Relaxed structures from a DFT study of interstitial O near the interface of amorphous HfO2 on amorphous In3GaZn2O8

They can include metastable forms and reference structures, such as a clean host or a free molecule. Learned potentials proposed many of the starting structures, and made any amorphous part.

A periodic cell (Ga10Hf40In30O161Zn20, charge +1, net moment 1 μB), relaxed in r2SCAN:
261
Lattice="11 0 0 0 11 0 0 0 26.6804" pbc="T T T"
O 4.336 5.758 0.333
In 1.721 9.262 0.27
O 5.086 0 0.509
Ga 0.825 4.091 0.746
O 3.468 8.268 0.733
O 10.498 5.399 0.902
In 9.618 1.835 0.959
Zn 5.09 1.867 1.085
O 0.398 7.79 1.126
O 7.003 5.293 1.425
Zn 6.901 7.382 1.426
O 7.418 9.666 1.488
O 8.847 7.34 1.583
In 9.614 9.384 1.801
O 0.581 2.615 1.907
O 0.701 10.214 1.907
In 1.879 0.957 2.002
O 1.938 5.052 1.982
In 4.87 9.501 1.964
In 3.661 6.505 2.127
Zn 7.229 0.407 2.327
In 8.883 5.253 2.335
O 3.579 2.153 2.407
Ga 0.732 6.457 2.403
O 9.242 0.4 2.48
O 6.426 2.256 2.533
Zn 5.939 4.102 2.46
O 9.142 3.187 2.755
O 5.391 7.602 2.763
O 3.138 10.411 2.929
Zn 3.034 3.793 3.276
O 2.113 7.334 3.298
O 4.608 5.007 3.463
O 5.791 10.689 3.553
O 10.512 5.9 3.659
In 1.55 9.247 3.701
Zn 4.265 0.861 3.817
O 10.276 9.069 3.889
Zn 7.769 2.424 3.983
In 0.008 3.376 3.966
O 0.716 1.255 4.235
O 7.895 5.584 4.236
In 9.965 0.111 4.505
In 5.796 6.55 4.657
In 9.257 7.35 4.672
O 1.873 3.91 4.783
O 8.025 0.664 4.944
O 7.306 8.068 4.853
In 6.663 9.911 5.317
O 3.534 1.331 5.485
O 9.806 3.621 5.624
O 3.864 6.879 5.647
O 7.074 3.059 5.7
O 1.891 9.277 5.753
Ga 8.099 4.623 5.859
In 1.576 1.143 6.198
In 2.646 5.233 6.193
O 4.774 9.677 6.325
O 6.338 5.487 6.368
Ga 3.392 8.43 6.507
O 10.711 10.997 6.489
O 9.928 7.893 6.556
Ga 4.289 0.381 6.886
Zn 5.52 3.543 6.861
In 7.65 1.374 6.973
Zn 0.36 9.117 6.951
O 7.503 10.294 7.198
O 5.595 1.525 7.431
O 8.851 5.271 7.447
O 3.851 4.198 7.485
O 1.054 5.497 7.453
In 10.621 3.941 7.628
O 2.768 0.272 7.894
O 0.898 2.224 7.898
Ga 9.19 7.005 7.947
O 9.128 2.272 8.068
Zn 6.408 6.029 8.177
O 2.906 8.03 8.248
In 10.368 0.514 8.515
O 6.377 4.045 8.788
O 7.584 7.498 8.773
O 0.559 9.697 8.832
Zn 1.529 6.662 8.957
In 7.07 9.613 9.093
Zn 2.222 1.86 9.292
O 10.469 6.967 9.285
Zn 5.459 1.216 9.447
In 4.353 4.422 9.525
In 2.703 9.736 9.494
O 5.01 10.268 9.596
O 7.339 1.085 9.66
In 8.059 3.299 9.703
O 9.112 9.944 9.704
O 10.092 4.217 9.756
O 4.053 2.406 9.864
O 5.327 6.378 9.852
Ga 10.573 8.733 10.214
O 2.702 5.582 10.251
O 10.537 1.093 10.468
O 2.395 0.39 10.729
O 1.427 7.961 10.672
Ga 9.838 5.838 10.784
In 7.056 6.995 11.037
In 3.804 7.148 11.101
In 8.602 0.471 11.208
O 1.751 2.916 11.161
O 8.038 5.168 11.227
O 6.736 9.05 11.223
O 9.207 7.578 11.32
In 10.709 2.958 11.456
O 8.644 2.596 11.628
Ga 5.206 10.057 11.585
O 3.608 9.085 11.673
Zn 0.822 0.295 11.793
In 3.621 1.879 11.892
O 10.867 9.611 12.043
O 5.467 0.834 12.11
In 2.072 4.732 12.128
O 4.1 4.02 12.176
O 10.907 5.146 12.181
O 5.446 6.721 12.594
In 1.375 8.254 12.75
Zn 8.164 4.007 12.864
O 10.898 1.482 13.1
In 9.169 8.727 13.065
O 8.302 10.714 13.101
O 2.645 6.533 13.205
O 6.542 2.72 13.293
Ga 4.935 5.112 13.332
O 2.709 0.971 13.58
O 5.305 9.969 13.704
O 10.735 7.397 13.835
O 1.274 3.857 13.991
O 6.378 4.017 14.001
O 7.734 7.678 14.049
Zn 5.899 8.135 13.972
Hf 6.306 0.735 14.211
Zn 3.451 10.283 14.308
Zn 9.687 0.62 14.435
O 9.229 4.378 14.42
Hf 10.976 5.489 14.382
Hf 1.255 1.916 14.627
O 2.198 8.77 14.636
O 4.335 5.334 15.069
O 8.014 0.725 15.348
O 5.044 2.038 15.3
O 0.4 0.014 15.388
Hf 3.098 7.039 15.367
O 10.33 2.485 15.548
Zn 8.265 6.796 15.603
O 4.862 8.042 15.647
O 1.465 5.903 15.825
Hf 5.624 3.949 16.046
O 9.934 5.947 16.201
O 3.083 10.641 16.25
O 5.876 10.868 16.22
O 2.346 2.268 16.293
O 6.929 5.489 16.392
Hf 9.119 3.918 16.524
O 7.32 2.904 16.569
Hf 1.292 9.751 16.682
Hf 4.22 1.111 16.952
O 7.594 8.012 17.049
Hf 5.764 9.014 17.184
Hf 7.7 0.964 17.304
O 2.42 7.87 17.251
O 10.734 8.318 17.36
O 4.334 3.579 17.493
O 0.115 4.147 17.557
Hf 0.604 6.431 17.639
O 9.406 10.755 17.655
Hf 2.045 3.362 17.916
O 9.274 2.188 18.12
O 8.618 4.779 18.256
O 5.876 1.345 18.36
Hf 7.034 6.123 18.36
O 5.267 7.473 18.429
Hf 8.998 8.877 18.356
O 1.245 10.718 18.447
O 4.436 10.007 18.495
O 7.17 10.079 18.542
O 3.316 1.865 18.721
O 2.121 5.261 18.715
O 0.883 2.204 19.14
Hf 10.464 0.636 19.199
O 5.951 4.835 19.255
Hf 10.061 3.748 19.438
Hf 3.579 8.224 19.415
Hf 5.176 3.039 19.507
O 10.655 5.931 19.502
O 8.308 7.266 19.512
O 1.474 7.793 19.761
O 9.99 9.556 19.985
Hf 5.868 10.767 20.059
Hf 2.453 0.735 20.162
O 6.794 2.506 20.529
Hf 1.502 5.844 20.645
O 9.777 2.001 20.65
O 8.697 4.544 20.732
O 3.609 6.631 20.661
O 4.484 1.1 20.776
O 2.676 9.776 20.761
O 5.026 9.091 20.89
O 0.576 0.245 21.006
O 0.45 4.046 21.052
O 4.228 3.751 21.156
Hf 9.268 6.389 21.153
Hf 0.662 9.127 21.21
O 7.284 10.697 21.413
O 2.248 1.977 21.771
O 0.074 7.028 21.881
Hf 7.486 3.533 22.017
Hf 0.242 2.188 22.1
O 8.007 7.648 22.108
Hf 4.366 5.551 22.25
O 6.384 5.244 22.375
O 2.234 5.683 22.538
Hf 3.872 9.174 22.619
Hf 4.125 2.196 22.686
Hf 8.176 9.562 22.687
O 1.935 8.606 22.834
O 10.194 9.431 22.799
O 4.165 0.068 23.132
O 8.831 5.385 23.085
O 6.178 2.401 23.262
O 8.926 2.626 23.254
O 4.783 7.412 23.275
O 4.016 4.094 23.641
O 0.569 0.706 23.727
O 0.436 3.287 23.823
Hf 7.244 6.616 23.817
Hf 1.334 6.902 23.846
O 7.25 8.677 24.281
O 8.606 10.945 24.259
Hf 9.724 4.229 24.549
O 3.209 1.87 24.582
Hf 7.519 1.72 24.676
Hf 10.493 10.268 24.705
O 6.123 0.216 24.917
O 10.913 5.934 24.904
O 3.73 9.223 24.868
O 5.739 5.816 24.998
O 2.789 6.333 25.058
O 0.572 8.524 25.247
Hf 4.118 0.144 25.278
Hf 1.162 1.912 25.274
O 8.027 3.536 25.459
O 8.388 6.287 25.499
Hf 3.852 4.327 25.617
Hf 4.473 7.404 25.612
Hf 7.261 9.921 26.101
O 10.842 0.575 26.212
O 10.581 3.13 26.197
O 9.272 9.167 26.222
O 2.153 3.53 26.281
Zn 6.749 4.7 26.299
O 5.287 3.159 26.366
Hf 10.014 7.131 26.363
O 2.382 0.327 26.517
O 7.921 0.989 26.636
O 6.034 8.302 26.575

A periodic cell (Ga10Hf40In30O161Zn20, charge +1, net moment 1 μB), relaxed in r2SCAN:
261
Lattice="11 0 0 0 11 0 0 0 26.6804" pbc="T T T"
O 4.349 5.745 0.333
In 1.723 9.253 0.272
O 5.078 0.005 0.507
Ga 0.833 4.088 0.744
O 3.474 8.262 0.725
O 10.501 5.394 0.907
In 9.622 1.837 0.954
Zn 5.072 1.872 1.081
O 0.401 7.786 1.13
O 7.004 5.296 1.423
Zn 6.903 7.382 1.42
O 7.411 9.663 1.482
O 8.849 7.343 1.585
In 9.608 9.39 1.795
O 0.581 2.615 1.911
O 0.693 10.217 1.9
In 1.875 0.956 1.987
O 1.94 5.058 1.974
In 4.865 9.506 1.957
In 3.654 6.508 2.115
Zn 7.217 0.416 2.296
In 8.882 5.26 2.336
O 3.57 2.158 2.408
Ga 0.73 6.455 2.41
O 9.23 0.407 2.476
O 6.424 2.27 2.505
Zn 5.925 4.115 2.452
O 9.141 3.195 2.753
O 5.386 7.608 2.756
O 3.126 10.409 2.921
Zn 3.024 3.799 3.279
O 2.111 7.34 3.3
O 4.598 5.016 3.461
O 5.776 10.706 3.542
O 10.506 5.911 3.665
In 1.532 9.252 3.697
Zn 4.238 0.86 3.82
O 10.261 9.083 3.885
Zn 7.753 2.436 3.958
In 10.989 3.375 3.978
O 7.888 5.615 4.23
O 0.687 1.263 4.253
In 9.938 0.119 4.51
In 5.771 6.576 4.649
In 9.239 7.369 4.663
O 1.849 3.943 4.77
O 8 0.689 4.933
O 7.286 8.091 4.873
In 6.638 9.938 5.312
O 3.486 1.333 5.476
O 9.78 3.629 5.634
O 7.044 3.095 5.662
O 3.832 6.902 5.655
Ga 8.085 4.647 5.846
O 1.86 9.319 5.752
In 1.532 1.126 6.217
In 2.591 5.267 6.188
O 6.314 5.513 6.349
O 4.751 9.696 6.336
O 10.653 0.017 6.511
O 9.926 7.909 6.544
Ga 3.356 8.457 6.505
Zn 5.493 3.59 6.818
Ga 4.254 0.404 6.881
In 7.621 1.432 6.944
Zn 0.331 9.154 6.966
O 7.472 10.355 7.19
O 5.558 1.566 7.404
O 3.809 4.201 7.446
O 8.823 5.3 7.438
O 1.023 5.488 7.489
In 10.564 3.949 7.658
O 2.738 0.287 7.898
O 0.833 2.224 7.911
Ga 9.171 7.031 7.93
O 9.064 2.307 8.094
Zn 6.377 6.086 8.146
O 2.832 8.053 8.235
In 10.3 0.55 8.549
O 6.346 4.09 8.749
O 7.567 7.556 8.738
O 0.503 9.737 8.853
Zn 1.488 6.676 8.982
In 7.027 9.668 9.065
Zn 2.14 1.914 9.307
O 10.425 6.985 9.289
Zn 5.391 1.298 9.401
In 4.331 4.461 9.463
In 2.655 9.746 9.494
O 4.971 10.35 9.597
O 7.26 1.175 9.696
O 9.059 10 9.716
In 7.98 3.338 9.756
O 10.022 4.216 9.797
O 5.288 6.5 9.778
O 3.961 2.432 9.89
Ga 10.519 8.763 10.227
O 2.676 5.583 10.276
O 10.397 1.162 10.516
O 2.272 0.397 10.707
O 1.365 7.98 10.683
Ga 9.796 5.871 10.784
In 7.023 7.073 10.967
In 3.789 7.151 11.122
In 8.481 0.51 11.235
O 1.643 2.914 11.19
O 7.999 5.244 11.198
O 6.733 9.137 11.181
O 9.175 7.629 11.323
In 10.586 2.998 11.553
O 4.898 4.381 11.623
O 3.573 9.126 11.603
Ga 5.184 10.088 11.559
Zn 0.71 0.337 11.795
O 8.474 2.648 11.764
In 3.523 1.742 11.869
In 2.009 4.736 12.12
O 10.824 9.636 12.074
O 5.459 0.862 12.222
O 10.859 5.184 12.193
O 3.923 3.762 12.602
O 5.456 6.898 12.575
In 1.356 8.276 12.758
Zn 8.06 4.154 12.908
O 10.819 1.491 13.146
In 9.158 8.743 13.088
O 8.184 10.718 13.115
O 2.632 6.539 13.169
Ga 5.151 5.241 13.322
O 2.618 0.898 13.574
O 5.237 9.879 13.695
O 6.478 4.161 13.917
O 10.727 7.421 13.856
O 1.226 3.853 13.987
O 7.753 7.726 14.127
Zn 5.912 8.108 14.054
Hf 6.338 0.477 14.238
O 9.271 4.39 14.443
Hf 10.982 5.51 14.403
Zn 3.414 10.279 14.356
Zn 9.693 0.613 14.515
Hf 1.234 1.916 14.642
O 2.199 8.753 14.654
O 4.373 5.379 15.027
O 5.18 1.964 15.127
O 0.416 0.005 15.416
O 8.039 0.546 15.418
Hf 3.119 7.006 15.358
O 10.322 2.441 15.589
Zn 8.309 6.794 15.638
O 4.86 8.033 15.695
Hf 5.772 3.924 15.831
O 1.489 5.89 15.84
O 2.4 2.33 16.234
O 9.971 5.956 16.244
O 5.831 10.786 16.186
O 3.083 10.705 16.281
O 7.024 5.436 16.417
O 7.401 2.841 16.491
Hf 9.147 3.926 16.535
Hf 1.332 9.741 16.697
Hf 4.299 1.197 16.868
O 7.61 7.977 17.085
Hf 5.781 8.977 17.229
Hf 7.762 0.95 17.345
O 2.446 7.855 17.265
O 4.524 3.455 17.359
O 10.764 8.307 17.382
O 0.132 4.117 17.559
Hf 0.644 6.437 17.663
O 9.452 10.721 17.688
Hf 2.045 3.345 17.899
O 9.294 2.151 18.154
O 5.905 1.3 18.321
O 8.629 4.72 18.294
Hf 7.049 6.079 18.378
O 5.285 7.416 18.445
Hf 9.022 8.844 18.374
O 4.464 9.942 18.532
O 7.201 10.063 18.544
O 1.278 10.686 18.472
O 3.344 1.874 18.681
O 2.171 5.218 18.715
O 0.903 2.172 19.12
Hf 10.493 0.599 19.226
O 5.957 4.826 19.314
Hf 3.596 8.185 19.418
Hf 5.209 3.017 19.456
Hf 10.091 3.716 19.453
O 10.688 5.893 19.506
O 8.334 7.221 19.519
O 1.491 7.752 19.753
O 10.008 9.517 20.011
Hf 2.492 0.703 20.122
Hf 5.888 10.735 20.063
O 6.822 2.458 20.485
O 4.505 1.073 20.744
O 9.814 1.968 20.671
Hf 1.532 5.806 20.654
O 3.624 6.597 20.669
O 8.743 4.508 20.763
O 2.705 9.741 20.757
O 5.065 9.06 20.912
O 0.619 0.212 21.009
O 0.496 4.01 21.049
O 4.272 3.713 21.144
Hf 9.293 6.364 21.168
Hf 0.694 9.098 21.215
O 7.316 10.682 21.407
O 2.28 1.947 21.74
O 0.103 6.999 21.884
Hf 7.486 3.49 21.99
Hf 0.289 2.156 22.101
O 8.025 7.631 22.103
Hf 4.398 5.514 22.24
O 6.414 5.215 22.376
O 2.258 5.655 22.547
Hf 3.898 9.15 22.619
Hf 4.141 2.17 22.669
Hf 8.203 9.544 22.68
O 1.959 8.578 22.835
O 10.221 9.41 22.804
O 4.187 0.05 23.12
O 8.862 5.395 23.098
O 6.189 2.369 23.244
O 8.917 2.619 23.254
O 4.805 7.382 23.278
O 4.035 4.067 23.633
O 0.594 0.686 23.728
O 0.445 3.266 23.819
Hf 7.258 6.603 23.816
Hf 1.35 6.878 23.847
O 7.27 8.665 24.274
O 8.621 10.935 24.253
Hf 9.732 4.213 24.542
O 3.215 1.851 24.568
Hf 7.528 1.71 24.673
Hf 10.507 10.256 24.706
O 6.134 0.202 24.916
O 10.928 5.916 24.912
O 3.75 9.208 24.861
O 5.752 5.795 24.996
O 2.803 6.312 25.061
O 0.584 8.51 25.247
Hf 4.127 0.131 25.269
Hf 1.175 1.9 25.277
O 8.043 3.521 25.468
O 8.394 6.282 25.506
Hf 3.864 4.316 25.609
Hf 4.488 7.386 25.604
Hf 7.274 9.908 26.09
O 10.848 0.572 26.21
O 10.596 3.127 26.197
O 9.284 9.161 26.222
O 2.168 3.515 26.286
Zn 6.764 4.688 26.301
O 5.298 3.145 26.351
Hf 10.024 7.119 26.363
O 2.386 0.315 26.509
O 7.931 0.975 26.633
O 6.043 8.293 26.564

A periodic cell (Ga10Hf40In30O161Zn20, charge +2), relaxed in r2SCAN:
261
Lattice="11 0 0 0 11 0 0 0 26.6804" pbc="T T T"
O 7.9 0.957 0.008
O 4.34 5.749 0.336
In 1.715 9.255 0.262
O 5.069 0.014 0.527
Ga 0.832 4.087 0.748
O 3.46 8.261 0.735
O 10.5 5.395 0.913
In 9.629 1.832 0.961
Zn 5.043 1.885 1.081
O 0.386 7.792 1.137
O 7.001 5.312 1.431
Zn 6.907 7.402 1.441
O 7.422 9.629 1.486
O 8.846 7.334 1.605
In 9.627 9.38 1.795
O 0.577 2.615 1.918
O 0.703 10.216 1.911
In 1.879 0.956 1.997
O 1.936 5.051 1.989
In 4.845 9.5 1.958
In 3.655 6.505 2.122
Zn 7.203 0.433 2.181
In 8.879 5.242 2.343
O 3.567 2.16 2.42
Zn 5.922 4.114 2.438
Ga 0.725 6.453 2.408
O 9.213 0.393 2.476
O 6.413 2.268 2.525
O 9.131 3.18 2.781
O 5.386 7.608 2.766
O 3.136 10.417 2.947
Zn 3.026 3.799 3.288
O 2.107 7.329 3.307
O 4.606 5.009 3.472
O 5.811 10.712 3.505
O 10.502 5.897 3.666
In 1.542 9.245 3.7
Zn 4.272 0.863 3.82
O 10.267 9.078 3.891
Zn 7.733 2.392 3.979
In 0.006 3.376 3.971
O 0.708 1.259 4.24
O 7.885 5.587 4.256
In 9.952 0.119 4.504
In 5.788 6.551 4.654
In 9.247 7.361 4.663
O 1.867 3.927 4.797
O 7.29 8.062 4.893
O 8.018 0.678 4.971
In 6.656 9.928 5.286
O 3.552 1.361 5.488
O 9.819 3.633 5.645
O 7.087 3.059 5.728
O 3.87 6.902 5.654
O 1.882 9.307 5.751
Ga 8.127 4.618 5.858
In 1.582 1.129 6.188
In 2.655 5.257 6.187
O 4.765 9.714 6.297
O 6.308 5.46 6.382
O 10.695 0.013 6.496
O 9.934 7.89 6.546
Ga 3.388 8.463 6.499
Ga 4.301 0.41 6.896
Zn 5.54 3.567 6.859
Zn 0.346 9.135 6.948
In 7.66 1.367 7.009
O 7.457 10.302 7.195
O 5.588 1.581 7.461
O 3.873 4.215 7.48
O 8.836 5.28 7.456
O 1.082 5.506 7.48
In 10.636 3.955 7.64
O 2.77 0.282 7.886
O 0.907 2.233 7.89
Ga 9.181 7.022 7.938
O 9.14 2.286 8.089
Zn 6.404 6.047 8.189
O 2.896 8.047 8.236
In 10.405 0.541 8.533
O 6.368 4.062 8.789
O 7.578 7.516 8.766
O 0.557 9.712 8.829
Zn 1.522 6.694 8.979
In 7.067 9.629 9.098
Zn 2.224 1.867 9.283
O 10.457 6.992 9.277
Zn 5.468 1.25 9.498
In 4.352 4.435 9.546
In 2.7 9.742 9.489
O 7.344 1.109 9.648
O 5.008 10.302 9.578
In 8.069 3.359 9.689
O 9.11 9.984 9.706
O 10.107 4.244 9.751
O 4.04 2.42 9.868
O 5.336 6.386 9.867
O 2.699 5.603 10.246
Ga 10.569 8.769 10.227
O 10.566 1.113 10.499
O 2.377 0.406 10.703
O 1.389 7.961 10.667
Ga 9.846 5.881 10.78
In 7.065 7.028 11.056
In 3.822 7.139 11.139
In 8.618 0.509 11.212
O 1.743 2.935 11.164
O 8.05 5.202 11.199
O 6.714 9.076 11.212
O 9.211 7.626 11.329
In 10.706 2.995 11.469
O 8.634 2.638 11.608
O 3.579 9.096 11.618
Ga 5.178 10.073 11.574
Zn 0.875 0.358 11.881
In 3.588 1.899 11.911
O 10.895 9.655 12.048
O 5.437 0.856 12.079
In 2.067 4.753 12.134
O 4.104 4.037 12.152
O 10.906 5.181 12.168
O 5.475 6.73 12.607
In 1.394 8.279 12.751
Zn 8.164 4.053 12.852
O 10.831 1.506 13.104
In 9.199 8.78 13.094
O 8.271 10.756 13.093
O 2.687 6.554 13.162
O 6.595 2.713 13.303
Ga 4.927 5.121 13.332
O 2.556 0.941 13.509
O 5.261 9.989 13.674
O 10.753 7.441 13.832
O 1.241 3.89 13.977
O 6.366 4.003 13.981
Zn 5.915 8.167 13.978
O 7.753 7.733 14.061
Hf 6.317 0.71 14.223
Zn 3.4 10.337 14.306
O 9.145 4.562 14.399
Hf 10.959 5.534 14.375
Zn 9.675 0.703 14.511
O 2.231 8.755 14.636
Hf 1.149 1.978 14.701
O 4.329 5.316 15.064
O 5.041 2.02 15.263
O 0.397 10.938 15.348
O 8.005 0.625 15.381
Hf 3.123 7.046 15.387
O 10.346 2.42 15.585
Zn 8.252 6.737 15.573
O 4.893 8.037 15.641
O 1.469 5.928 15.806
Hf 5.643 3.935 16.035
O 9.957 5.941 16.226
O 3.073 10.652 16.247
O 5.849 10.846 16.199
O 2.37 2.28 16.272
Hf 9.19 3.864 16.44
O 6.873 5.507 16.388
O 7.361 2.884 16.504
Hf 1.282 9.75 16.67
Hf 4.232 1.105 16.936
O 7.617 7.989 17.044
Hf 5.791 8.996 17.189
Hf 7.724 0.958 17.336
O 2.465 7.853 17.268
O 10.76 8.301 17.36
O 4.367 3.54 17.488
O 0.13 4.114 17.547
Hf 0.616 6.415 17.634
O 9.431 10.734 17.656
Hf 2.049 3.335 17.923
O 9.23 2.147 18.2
O 8.627 4.73 18.205
Hf 7.051 6.097 18.35
Hf 9.017 8.854 18.34
O 5.89 1.331 18.35
O 5.284 7.45 18.425
O 4.45 9.982 18.496
O 7.186 10.071 18.533
O 1.245 10.707 18.45
O 3.319 1.838 18.712
O 2.129 5.231 18.712
O 0.878 2.185 19.146
Hf 10.461 0.611 19.22
O 5.979 4.801 19.258
Hf 10.055 3.721 19.427
Hf 3.579 8.197 19.387
Hf 5.182 3.012 19.504
O 10.655 5.902 19.488
O 8.324 7.242 19.502
O 1.47 7.763 19.751
O 9.992 9.531 19.989
Hf 2.458 0.701 20.149
Hf 5.875 10.741 20.058
O 6.792 2.475 20.54
Hf 1.505 5.821 20.639
O 3.611 6.61 20.649
O 9.787 1.987 20.688
O 8.683 4.529 20.709
O 2.684 9.742 20.749
O 4.492 1.077 20.769
O 5.039 9.073 20.894
O 0.59 0.22 21.014
O 0.451 4.034 21.051
Hf 9.273 6.368 21.14
O 4.232 3.732 21.151
Hf 0.666 9.102 21.203
O 7.299 10.68 21.409
O 2.263 1.956 21.76
O 0.075 7.008 21.877
Hf 7.497 3.512 22.017
Hf 0.269 2.177 22.095
O 8.017 7.629 22.106
Hf 4.368 5.532 22.235
O 6.386 5.221 22.375
O 2.24 5.666 22.535
Hf 3.877 9.156 22.606
Hf 4.13 2.177 22.679
Hf 8.181 9.544 22.682
O 1.937 8.588 22.832
O 10.195 9.421 22.803
O 4.171 0.051 23.133
O 8.831 5.354 23.08
O 6.182 2.387 23.277
O 8.903 2.61 23.29
O 4.78 7.393 23.276
O 4.019 4.079 23.636
O 0.578 0.69 23.734
O 0.43 3.271 23.828
Hf 7.246 6.591 23.804
Hf 1.337 6.884 23.836
O 7.248 8.653 24.278
O 8.594 10.924 24.284
O 3.21 1.857 24.581
Hf 9.719 4.212 24.557
Hf 7.506 1.717 24.695
Hf 10.496 10.258 24.7
O 6.121 0.197 24.931
O 10.917 5.919 24.904
O 3.727 9.209 24.872
O 5.744 5.806 24.999
O 2.791 6.317 25.06
O 0.57 8.509 25.249
Hf 4.115 0.13 25.275
Hf 1.164 1.902 25.276
O 8.043 3.508 25.513
O 8.393 6.266 25.496
Hf 3.854 4.32 25.609
Hf 4.473 7.39 25.601
Hf 7.271 9.886 26.07
O 10.833 0.57 26.216
O 10.594 3.126 26.208
O 9.276 9.146 26.226
O 2.164 3.515 26.291
Zn 6.76 4.707 26.302
O 5.298 3.158 26.363
Hf 10.021 7.114 26.356
O 2.377 0.317 26.52
O 6.03 8.299 26.579
